Relaxed structures from a DFT study of a free-standing (001) film of 5 cation layers cut from rutile (P42/mnm) TiO2; bare

They can include metastable forms, forms that only their symmetry keeps from distorting, and reference structures, such as a clean host or a free molecule. Many lattices were held, and may come from another functional. Learned potentials proposed many of the starting structures, and made any amorphous part.

A film (10 O and 5 Ti atoms), relaxed in r2SCAN+rVV10:
15
Lattice="4.5839 0 0 0 4.5839 0 0 0 20" pbc="T T F"
O 1.287 1.281 7.018
O 3.244 3.239 7.013
Ti 0.03 0.024 7.247
Ti 2.374 2.368 8.336
O 3.656 0.868 8.524
O 0.874 3.65 8.524
Ti 0.098 0.092 10
O 1.341 1.335 10.001
O 3.114 3.108 10
O 3.655 0.867 11.476
O 0.873 3.649 11.476
Ti 2.372 2.366 11.665
Ti 0.028 0.022 12.752
O 1.286 1.28 12.981
O 3.243 3.237 12.987
